Relaxed crystal structures

Sr7TiN6 (Pbcn), relaxed in r2SCAN:
{"group": "Pbcn", "cell": {"a": 11.635, "b": 6.632, "c": 13.859}, "sites": [["Sr", "4c", 0, 0.0566, 0.25], ["Sr", "8d", 0.0369, 0.2345, 0.5219], ["Sr", "8d", 0.2063, 0.3909, 0.1201], ["Sr", "8d", 0.233, 0.3398, 0.8731], ["Ti", "4c", 0, 0.5627, 0.25], ["N", "8d", 0.0551, 0.3913, 0.3531], ["N", "8d", 0.1255, 0.2621, 0.7072], ["N", "8d", 0.1649, 0.0912, 0.9974]]}

Sr7HfN6 (Pbcn), relaxed in r2SCAN:
{"group": "Pbcn", "cell": {"a": 12.004, "b": 6.739, "c": 13.922}, "sites": [["Sr", "4c", 0, 0.0406, 0.25], ["Sr", "8d", 0.0377, 0.2279, 0.5148], ["Sr", "8d", 0.2151, 0.3906, 0.1153], ["Sr", "8d", 0.2338, 0.3392, 0.8707], ["Hf", "4c", 0, 0.5429, 0.25], ["N", "8d", 0.0743, 0.3592, 0.3482], ["N", "8d", 0.1236, 0.2725, 0.6959], ["N", "8d", 0.162, 0.0945, 0.995]]}

Ba7ZrN6 (Pbcn), relaxed in r2SCAN:
{"group": "Pbcn", "cell": {"a": 12.43, "b": 7.138, "c": 14.763}, "sites": [["Ba", "4c", 0, 0.0551, 0.25], ["Ba", "8d", 0.0174, 0.2418, 0.5255], ["Ba", "8d", 0.2152, 0.3942, 0.1169], ["Ba", "8d", 0.2421, 0.2324, 0.3711], ["Zr", "4c", 0, 0.5627, 0.25], ["N", "8d", 0.0384, 0.3889, 0.3588], ["N", "8d", 0.1269, 0.2551, 0.7134], ["N", "8d", 0.1673, 0.0611, 0.9921]]}

Sr7ZrN6 (Pbcn), relaxed in r2SCAN:
{"group": "Pbcn", "cell": {"a": 12.147, "b": 6.765, "c": 13.866}, "sites": [["Sr", "4c", 0, 0.0318, 0.25], ["Sr", "8d", 0.0399, 0.2252, 0.5111], ["Sr", "8d", 0.2178, 0.3895, 0.116], ["Sr", "8d", 0.2309, 0.3462, 0.87], ["Zr", "4c", 0, 0.5331, 0.25], ["N", "8d", 0.0829, 0.3461, 0.3434], ["N", "8d", 0.1208, 0.2791, 0.6913], ["N", "8d", 0.1603, 0.0999, 0.9955]]}

Ba7TiN6 (Pbcn), relaxed in r2SCAN:
{"group": "Pbcn", "cell": {"a": 12.416, "b": 6.988, "c": 14.448}, "sites": [["Ba", "4c", 0, 0.0716, 0.25], ["Ba", "8d", 0.0338, 0.2424, 0.5201], ["Ba", "8d", 0.212, 0.4018, 0.1251], ["Ba", "8d", 0.2312, 0.3309, 0.8722], ["Ti", "4c", 0, 0.5788, 0.25], ["N", "8d", 0.0522, 0.419, 0.3507], ["N", "8d", 0.1177, 0.253, 0.7102], ["N", "8d", 0.1637, 0.1036, 0.0008]]}

Sr7GeN6 (Pbcn), relaxed in r2SCAN:
{"group": "Pbcn", "cell": {"a": 11.555, "b": 6.565, "c": 13.833}, "sites": [["Sr", "4c", 0, 0.0625, 0.25], ["Sr", "8d", 0.0383, 0.2367, 0.5211], ["Sr", "8d", 0.205, 0.3914, 0.1228], ["Sr", "8d", 0.2253, 0.3554, 0.8741], ["Ge", "4c", 0, 0.5726, 0.25], ["N", "8d", 0.0449, 0.4043, 0.3559], ["N", "8d", 0.1264, 0.2572, 0.7091], ["N", "8d", 0.1661, 0.0944, 0.9975]]}

Sr7SiN6 (Pbcn), relaxed in r2SCAN:
{"group": "Pbcn", "cell": {"a": 11.482, "b": 6.543, "c": 13.651}, "sites": [["Sr", "4c", 0, 0.0604, 0.25], ["Sr", "8d", 0.0391, 0.2402, 0.5208], ["Sr", "8d", 0.2055, 0.387, 0.1271], ["Sr", "8d", 0.2236, 0.3554, 0.875], ["Si", "4c", 0, 0.5722, 0.25], ["N", "8d", 0.0424, 0.4138, 0.351], ["N", "8d", 0.1196, 0.2677, 0.7114], ["N", "8d", 0.1661, 0.0936, 1.0002]]}

Ba7SiN6 (Pbcn), relaxed in r2SCAN:
{"group": "Pbcn", "cell": {"a": 12.307, "b": 6.896, "c": 14.203}, "sites": [["Ba", "4c", 0, 0.0742, 0.25], ["Ba", "8d", 0.0386, 0.2447, 0.5183], ["Ba", "8d", 0.2103, 0.3978, 0.1328], ["Ba", "8d", 0.2211, 0.3525, 0.8735], ["Si", "4c", 0, 0.589, 0.25], ["N", "8d", 0.0403, 0.439, 0.3476], ["N", "8d", 0.1117, 0.2586, 0.7132], ["N", "8d", 0.1632, 0.1117, 0.0043]]}
